Relaxed structures: amorphous Al51Ba39Mg10 oxide

A learned potential made each cell by melting and quenching, and DFT then relaxed it at 0 K.

A cell of the glass, with its volume free (Al22Ba17Mg4O54), relaxed in r2SCAN+rVV10:
97
Lattice="11.5566 0 0 0 11.5566 0 0 0 11.5566" pbc="T T T"
Al 10.974 5.694 0.112
O 4.027 7.956 0.203
Mg 1.189 11.012 0.289
O 3.095 11.445 0.382
O 11.53 7.309 0.477
O 6.744 8.757 0.478
Al 10.919 8.942 0.538
Ba 5.752 11.278 0.539
O 9.301 5.508 0.641
O 0.469 4.395 0.684
O 9.325 9.499 0.873
O 6.531 6.161 1.043
Al 5.542 7.606 1.044
Ba 5.652 3.788 1.442
O 0.43 9.792 1.668
Al 7.981 8.847 1.753
Al 8.12 5.92 1.889
Al 3.071 0.395 2.034
Ba 8.724 0.506 2.038
Ba 2.126 7.562 2.006
O 1.377 0.631 2.298
O 3.814 1.955 2.404
O 8.407 7.454 2.705
O 7.182 10.087 2.749
Ba 1.815 3.745 2.754
O 5.093 8.144 2.757
O 3.837 5.555 2.929
O 4.378 11.05 2.947
O 6.542 1.419 3.031
O 7.75 4.655 3.025
Al 0.529 10.871 3.074
Al 5.598 9.739 3.461
Al 4.935 1.188 3.562
O 10.714 0.046 3.838
O 9.296 2.321 3.756
Al 4.58 6.802 3.89
O 1.411 9.967 4.219
Al 8.556 3.806 4.298
O 1.191 5.474 4.628
Al 10.6 1.635 4.675
O 3.119 7.652 4.68
O 0.328 2.841 4.944
O 9.846 4.87 4.872
O 5.747 6.438 5.107
O 5.661 9.891 5.149
O 4.566 1.357 5.241
Al 11.458 4.551 5.412
Ba 8.308 6.84 5.408
Al 2.202 9.03 5.379
Ba 7.387 0.784 5.68
O 7.532 3.475 5.746
Al 2 6.516 5.77
Ba 4.701 4.103 6.002
Mg 4.564 11.169 6.126
O 10.049 1.098 6.228
O 1.064 7.977 6.238
Ba 10.593 10.11 6.269
O 3.073 9.968 6.565
O 3.186 6.031 6.911
Ba 5.049 7.998 6.994
O 0.163 4.979 7.111
Ba 1.557 1.972 7.234
Al 7.674 3.695 7.503
O 9.195 8.356 7.512
O 5.917 11.304 7.53
O 8.961 4.765 7.971
Mg 9.727 1.485 8.055
O 6.157 4.317 8.104
Al 2.489 10.216 8.243
O 0.799 10.638 8.168
O 7.906 2.1 8.307
O 3.275 3.274 8.342
Al 10.638 4.484 8.403
O 3.265 0.195 8.605
Ba 11.443 7.693 8.598
O 9.817 11.252 8.713
O 10.965 2.795 8.773
Al 4.978 0.048 8.939
O 2.89 8.78 9.164
Mg 4.993 3.351 9.323
Ba 2.974 5.73 9.437
O 5.363 7.344 9.414
Ba 7.965 9.756 9.539
Al 11.306 11.055 9.553
O 5.516 1.474 9.848
O 10.923 5.457 9.876
O 5.218 10.155 9.929
Al 7.27 1.867 9.99
Ba 7.434 5.82 10.032
Al 4.381 8.606 10.134
O 11.459 9.629 10.573
O 0.286 0.725 10.693
Ba 2.493 2.22 10.659
O 7.417 3.375 10.834
O 4.174 4.097 10.926
O 7.992 0.625 10.98
Ba 10.105 2.798 11.24

A cell of the glass, with its volume free (Al22Ba17Mg5O55), relaxed in r2SCAN+rVV10:
99
Lattice="11.6214 0 0 0 11.6214 0 0 0 11.6214" pbc="T T T"
O 2.119 5.874 0.026
O 10.372 2.53 0.167
O 5.661 7.431 0.472
O 4.168 3.508 0.564
O 8.727 4.904 0.636
Al 8.781 3.108 0.739
O 10.511 7.11 0.823
Mg 11.087 8.882 0.823
O 9.613 10.096 0.836
O 5.406 0.13 0.899
Al 0.131 2.998 1.192
O 2.94 8.463 1.313
Al 9.863 5.731 1.691
Al 4.531 7.824 1.729
O 11.257 4.605 1.802
Ba 7.874 8.472 2.089
O 2.898 11.113 2.148
Al 4.664 10.932 2.248
Ba 5.94 2.564 2.293
O 8.59 2.597 2.422
Ba 1.521 6.412 2.379
O 0.487 9.15 2.371
Al 2.167 9.547 2.548
O 0.351 2.042 2.637
O 5.192 9.239 2.62
Ba 9.93 0.246 2.743
O 4.294 6.406 2.666
O 9.409 6.246 3.273
O 5.13 0.347 3.602
O 7.851 10.46 3.941
Ba 2.224 1.222 4.094
Ba 10.315 3.544 4.226
Al 4.228 5.595 4.217
O 2.664 9.098 4.206
O 5.105 4.087 4.44
Mg 4.556 8.608 4.526
O 2.498 5.513 4.56
Al 6.365 11.214 4.585
Ba 7.401 5.713 4.817
Ba 10.865 8.047 4.761
O 0.351 11.032 4.774
O 5.01 6.846 5.224
O 9.705 1.133 5.356
O 5.747 9.799 5.47
O 8.691 7.842 5.662
Mg 7.696 9.42 5.716
Mg 1.785 9.992 5.708
O 6.787 0.735 5.854
Al 11.105 0.303 5.996
O 0.117 4.966 5.983
O 8.041 3.245 6.079
Al 1.864 5.292 6.15
Al 8.282 1.522 6.307
Ba 5.042 2.509 6.604
O 2.92 11.352 6.619
O 0.628 1.419 6.716
O 2.889 4.051 6.87
O 0.598 9.037 7.009
O 7.345 5.651 7.31
O 2.076 6.634 7.348
O 10.502 10.924 7.314
Al 11.088 4.841 7.609
Ba 4.803 5.939 7.596
O 7.76 9.931 7.612
Al 1.892 0.659 7.699
Al 7.959 4.07 7.651
Ba 5.188 10.46 7.886
Al 0.744 7.571 7.962
O 8.536 1.091 8.073
O 10.97 6.525 8.123
O 9.63 4.091 8.227
Al 8.967 10.99 8.205
Ba 8.525 7.533 8.329
Al 2.366 3.624 8.491
O 2.681 1.91 8.622
O 6.669 3.332 8.575
O 0.661 4.032 8.633
Al 0.001 10.013 8.564
O 1.097 11.332 8.98
Ba 10.932 1.863 9.332
O 5.698 7.432 9.29
O 0.654 8.512 9.493
Mg 7.173 1.731 9.629
O 9.964 10.227 9.551
O 5.404 0.791 9.684
O 3.368 4.439 9.682
Ba 3.015 7.861 10.425
O 7.726 11.422 10.549
O 5.217 9.8 10.571
Ba 11.296 5.46 10.665
Al 6.171 8.337 10.68
Ba 6.113 4.742 10.851
O 7.875 8.641 10.885
Al 8.821 10.12 10.916
Al 5.999 11.336 10.933
Ba 3.175 1.131 11.103
O 7.426 2.631 11.373
Al 2.816 4.289 11.387
O 1.424 3.159 11.605

A cell of the glass, with its volume free (Al22Ba17Mg4O54), relaxed in r2SCAN+rVV10:
97
Lattice="11.7185 0 0 0 11.7185 0 0 0 11.7185" pbc="T T T"
Al 10.828 6.93 0.218
O 7.029 10.819 0.216
Ba 5.393 8.755 0.368
Al 6.486 0.801 0.472
O 3.952 10.91 0.638
O 10.394 2.675 0.775
Ba 1.61 9.68 0.795
Ba 7.747 5.591 0.989
O 11.116 5.385 1.056
Ba 9.722 10.406 1.092
O 5.05 6.239 1.179
Al 8.827 2.182 1.337
O 11.347 8.223 1.281
Al 1.539 1.364 1.415
O 1.169 3.073 1.724
Al 11.244 3.795 1.815
O 0.375 0.114 1.932
Ba 4.323 3.359 1.9
O 5.758 0.882 2.13
Al 4.244 11.685 2.2
O 8.177 3.499 2.339
O 8.58 0.873 2.51
O 2.951 1.126 2.525
Al 5.205 6.611 2.917
O 6.607 7.722 2.975
Ba 11.575 6.922 3.438
O 4.447 10.427 3.38
O 10.966 4.158 3.51
O 5.659 5.027 3.534
O 9.066 6.422 3.488
Al 0.082 11.223 3.569
Mg 9.115 4.521 3.743
O 3.807 7.301 3.652
O 10.292 10.286 3.693
Ba 7.154 10.808 3.742
Mg 7.659 2.187 3.792
O 1.355 9.967 3.899
Mg 3.217 9.084 3.992
Al 7.804 7.336 4.251
Ba 1.212 2.974 4.55
O 0.118 0.651 4.884
O 7.899 3.775 5.049
Al 6.442 4.785 5.072
O 8.319 8.819 5.081
O 6.656 1.267 5.205
Al 9.893 9.592 5.273
Ba 4.125 0.403 5.45
O 2.825 4.903 5.456
O 7.082 6.358 5.568
Mg 3.42 6.722 5.56
Al 1.044 9.388 5.589
O 2.481 8.445 5.723
O 11.245 8.503 5.654
O 5.454 3.767 6.147
O 2.854 2.318 6.356
Al 11.427 0.124 6.522
O 9.969 10.821 6.544
Al 6.514 2.326 6.644
Al 3.683 3.855 6.562
O 1.063 10.649 6.842
O 5.054 10.476 7.133
O 4.475 6.919 7.222
Ba 6.646 8.387 7.322
Ba 8.81 5.087 7.492
O 5.313 1.516 7.703
O 11.426 1.333 7.778
O 7.684 2.86 7.838
Ba 3.069 9.207 8.149
O 3.631 4.274 8.279
O 8.911 7.459 8.403
Al 5.385 11.643 8.412
Ba 2.082 1.498 8.529
Al 3.816 6.02 8.574
Ba 10.813 9.103 8.635
O 2.246 6.71 8.904
Ba 9.136 1.173 9.098
O 6.921 11.293 9.132
O 3.932 11.501 9.49
Ba 5.846 3.581 9.723
O 7.714 5.49 9.983
O 4.772 6.258 10.043
Al 8.231 7.174 9.991
O 1.291 9.175 10.085
O 7.087 8.581 10.167
Al 1.566 7.463 10.296
Al 7.641 10.263 10.321
O 9.363 10.522 10.259
O 0.045 6.645 10.49
Ba 1.053 4.235 10.855
Al 3.748 0.436 11.11
O 5.082 1.535 11.355
O 2.136 1.127 11.456
Al 3.913 6.021 11.545
O 9.188 7.347 11.48
O 3.345 4.389 11.602
O 7.778 1.873 11.674
O 2.698 7.308 11.672

A cell of the glass, with its volume free (Al22Ba17Mg4O54), relaxed in r2SCAN+rVV10:
97
Lattice="11.5749 0 0 0 11.5749 0 0 0 11.5749" pbc="T T T"
Ba 6.296 6.488 0.085
Al 1.594 2.257 0.21
Al 0.687 10.631 0.381
O 10.473 4.587 0.546
O 10.492 10.45 0.546
O 0.815 0.788 0.744
Mg 4.672 3.503 0.679
Al 9.139 3.426 0.9
O 8.535 1.58 1.021
Ba 11.152 7.649 1.244
O 4.401 11.432 1.161
O 7.706 4.372 1.275
Ba 8.105 9.691 1.294
O 1.385 3.445 1.492
O 1.518 9.531 1.451
O 4.629 7.719 1.801
Al 11.428 4.121 1.914
Ba 2.805 5.686 2.065
O 5.223 4.133 2.439
O 10.129 3.073 2.51
Al 6.843 4.831 2.693
Ba 10.651 0.491 2.77
O 0.101 5.5 2.914
O 6.799 6.563 2.861
Al 4.401 11.39 2.867
O 9.799 8.662 3.032
Ba 6.867 1.71 3.102
Mg 1.944 9.357 3.338
O 6.098 10.882 3.315
Al 5.311 7.367 3.382
O 1.765 7.491 3.646
O 3.7 10.054 3.772
O 4.175 1.173 3.974
O 7.549 4.194 4.159
Mg 9.336 3.446 4.255
O 4.186 6.335 4.299
O 0.383 10.061 4.429
Al 0.183 5.803 4.62
Al 10.641 8.829 4.555
Al 5.307 9.986 4.638
O 8.831 1.608 4.741
O 5.906 8.389 4.723
Al 2.686 6.932 5.014
Ba 8.23 6.973 5.071
Ba 5.151 4.149 5.337
O 10.702 4.436 5.327
O 11.039 7.246 5.293
O 1.736 5.449 5.425
Al 3.879 0.648 5.661
O 11.317 0.991 5.692
O 9.399 9.329 5.69
Al 0.629 11.061 5.874
O 2.252 0.088 6.124
O 5.019 10.89 6.136
Al 9.651 1.243 6.231
Ba 1.528 2.94 6.282
O 2.794 7.938 6.434
O 4 2.131 6.602
O 6.294 6.001 6.621
Al 10.215 4.304 7.02
O 9.641 2.668 7.329
Al 9.787 9.944 7.251
O 0.024 10.128 7.287
O 9.156 0.009 7.364
O 8.991 5.427 7.448
Ba 5.062 7.874 7.486
Ba 0.837 7.277 7.726
Al 7.292 5.446 7.92
O 11.572 4.557 8.113
O 6.779 3.835 8.34
Ba 2.655 10.405 8.394
Ba 6.676 10.942 8.399
O 8.999 9.096 8.576
Mg 8.27 2.713 8.737
O 2.73 4.573 8.7
Ba 4.566 2.826 8.968
O 7.332 6.696 9.177
Al 1.127 4.246 9.442
O 3.447 7.444 9.501
O 7.816 1.034 9.681
O 4.454 0.117 9.818
Al 8.03 8.258 9.778
Ba 10.57 0.454 9.894
Al 3.028 5.829 9.999
Ba 9.818 5.644 10.072
O 0.907 2.688 10.181
O 6.614 9.146 10.322
O 1.201 10.389 10.305
O 1.25 5.753 10.416
O 8.68 3.262 10.637
Al 7.589 1.908 11.154
O 4.131 5.086 11.176
O 8.887 7.742 11.242
Al 4.503 0.892 11.372
O 5.885 2.054 11.547
Ba 3.745 9.191 11.545
O 3.341 2.2 11.55

A cell of the glass, with its volume free (Al22Ba17Mg5O55), relaxed in r2SCAN+rVV10:
99
Lattice="11.5703 0 0 0 11.5703 0 0 0 11.5703" pbc="T T T"
Al 8.928 9.027 0.121
Ba 9.453 3.617 0.438
O 3.931 5.606 0.353
Ba 5.876 2.081 0.558
O 5.295 9.211 0.569
O 7.096 11.448 0.791
Ba 2.773 8.653 0.902
O 8.341 7.673 1.036
Al 3.306 4.097 1.057
O 10.302 1.146 1.171
O 1.589 4.117 1.343
O 9.474 10.213 1.306
Mg 11.222 11.013 1.322
Ba 6.29 6.369 1.431
Al 0.514 5.534 1.458
Al 8.694 0.345 1.614
O 7.996 2.141 2.044
O 1.212 6.897 2.34
O 4.332 3.587 2.425
O 10.736 4.83 2.375
O 2.981 1.144 2.685
Ba 6.055 9.984 2.872
O 0.681 10.963 2.934
Ba 9.659 8.249 3.193
O 3.374 9.899 3.192
O 4.71 7.549 3.344
Al 2.372 11.27 3.389
O 8.227 11.479 3.361
Al 4.169 2.146 3.514
Ba 0.766 2.867 3.467
Al 7.52 1.53 3.603
O 5.764 1.399 3.683
Al 1.193 6.562 4.096
Mg 9.961 5.163 4.179
O 8.15 5.95 4.294
Al 3.6 8.519 4.266
O 1.825 4.982 4.519
Ba 4.337 5.301 4.461
O 11.097 6.708 4.599
Al 0.18 11.103 4.627
O 10.988 1.042 5.042
O 2.252 7.693 5
O 8.181 2.042 5.147
O 3.617 2.561 5.109
O 1.937 11.326 5.14
O 7.362 8.584 5.155
O 10.793 9.857 5.297
O 10.513 3.788 5.468
O 4.492 9.298 5.628
Al 9.852 2.204 5.704
Al 7.742 6.866 5.693
Ba 8.575 10.855 5.894
Mg 3.685 11.059 6.209
Al 5.969 8.608 6.26
O 6.034 6.814 6.51
Ba 5.878 2.514 6.566
Ba 1.954 3.828 6.81
Ba 11.102 7.84 6.818
O 4.273 4.675 6.971
O 8.801 6.882 7.073
O 5.2 0.242 7.266
O 9.884 1.817 7.417
Ba 0.696 0.295 7.682
Al 5.444 5.621 7.771
O 6.389 9.303 7.781
Ba 2.848 8.304 7.928
O 2.847 10.691 7.899
Ba 9.726 4.462 7.962
O 7.836 0.155 8.197
O 6.939 4.757 8.209
Al 6.318 10.953 8.372
O 0.307 6.064 8.622
O 0.434 9.313 8.781
Mg 3.934 0.359 8.858
Al 9.091 1.148 8.867
O 2.715 1.889 8.883
O 4.83 6.497 9.167
Ba 7.521 7.379 9.315
O 5.308 2.951 9.449
O 10.381 0.096 9.561
O 8.278 2.568 9.6
Al 6.896 3.713 9.649
O 2.601 4.659 9.646
Al 3.59 3.125 9.76
O 11.469 3.468 9.8
Al 0.78 4.949 9.918
O 5.455 11.177 9.923
Mg 0.337 7.544 10.08
Al 11.175 10.149 10.095
Al 3.515 6.105 10.291
O 2.373 7.423 10.263
O 7.699 9.522 10.529
O 10.322 8.673 10.664
Ba 1.005 1.697 11.235
O 7.102 4.536 11.171
Al 6.31 10.305 11.237
O 0.211 5.895 11.321
O 0.753 10.603 11.371
O 3.447 2.773 11.465

A cell of the glass, with its volume free (Al24Ba17Mg4O57), relaxed in r2SCAN+rVV10:
102
Lattice="11.6901 0 0 0 11.6901 0 0 0 11.6901" pbc="T T T"
O 10.617 0.66 0.092
O 4.282 1.889 0.087
O 8.97 3.127 0.225
O 4.662 4.816 0.171
O 2.696 11.111 0.318
O 0.178 3.113 0.398
Al 1.476 4.27 0.393
Al 6.065 5.831 0.623
O 1.429 8.58 0.62
Al 8.641 9.254 0.599
Ba 7.347 0.738 0.707
O 1.163 5.931 0.791
Al 4.239 3.298 1.125
O 5.484 7.373 1.174
Al 1.824 10.055 1.418
Mg 3.889 0.504 1.463
O 2.648 3.787 1.621
O 9.247 10.53 1.711
Al 10.689 11.622 1.699
O 8.119 8.075 1.758
O 5.407 11.036 1.999
Ba 10.797 7.465 2.09
O 5.57 2.93 2.222
O 6.798 5.475 2.177
O 0.357 10.622 2.171
Ba 10.234 3.563 2.613
Ba 3.135 6.65 2.601
Al 6.752 7.366 2.567
O 3.033 9.434 2.592
O 2.966 1.009 3.028
O 10.139 0.919 3.068
Al 4.635 9.931 3.153
Al 6.054 4.281 3.255
O 5.608 8.512 3.561
Mg 9.426 10.604 3.742
O 4.609 4.951 3.977
O 10.017 5.863 4.117
Ba 2.508 3.335 4.19
O 1.114 6.65 4.19
O 7.319 6.897 4.259
O 10.245 8.959 4.326
O 7.261 3.716 4.418
Ba 6.481 1.12 4.501
Al 3.201 0.362 4.595
Ba 0.986 9.335 4.66
O 4.314 10.689 4.69
O 0.093 3.859 4.788
Mg 8.299 5.276 4.847
Al 11.59 5.621 4.957
Mg 8.99 7.746 5.15
Al 6.223 7.968 5.161
O 4.161 1.579 5.446
O 8.757 11.402 5.356
O 1.696 0.151 5.493
Ba 10.584 1.535 5.787
O 7.464 8.964 5.918
O 5.085 7.479 6.367
Ba 5.202 4.86 6.498
O 8.535 6.255 6.503
Al 7.934 10.5 6.605
O 11.519 6.174 6.686
O 6.5 11.519 6.85
O 3.023 3.488 7.01
Al 3.91 1.983 7.127
Ba 4.484 9.944 7.2
Al 1.652 11.555 7.244
O 10.121 4.022 7.375
Al 9.933 5.789 7.438
O 1.752 9.788 7.416
O 8.44 1.793 7.618
O 5.554 2.302 7.723
O 0.264 0.624 7.934
Al 6.865 1.134 7.948
Ba 1.838 7.351 7.902
O 3.087 0.669 7.993
Ba 0.85 3.691 8.158
O 8.443 10.255 8.306
Al 9.291 3.008 8.525
Ba 7.034 7.064 8.682
O 9.625 6.707 8.892
O 4.778 5.309 9.058
O 5.851 9.364 9.234
O 8.287 4.07 9.43
Al 7.158 10.472 9.539
Ba 10.609 10.797 9.531
O 6.81 0.535 9.626
O 10.565 2.413 9.594
O 0.385 7.246 9.972
Ba 5.98 3.234 10.061
Al 3.679 5.382 10.381
Al 10.367 7.082 10.41
Ba 2.077 1.285 10.51
O 2.31 4.228 10.479
O 3.085 7.022 10.563
Al 8.714 4.715 11.026
O 7.205 5.622 11.078
O 9.894 8.581 11.237
O 7.586 10.151 11.216
Al 10.483 2.362 11.316
Al 1.494 7.202 11.312
Ba 4.588 9.234 11.436
O 10.029 5.743 11.507
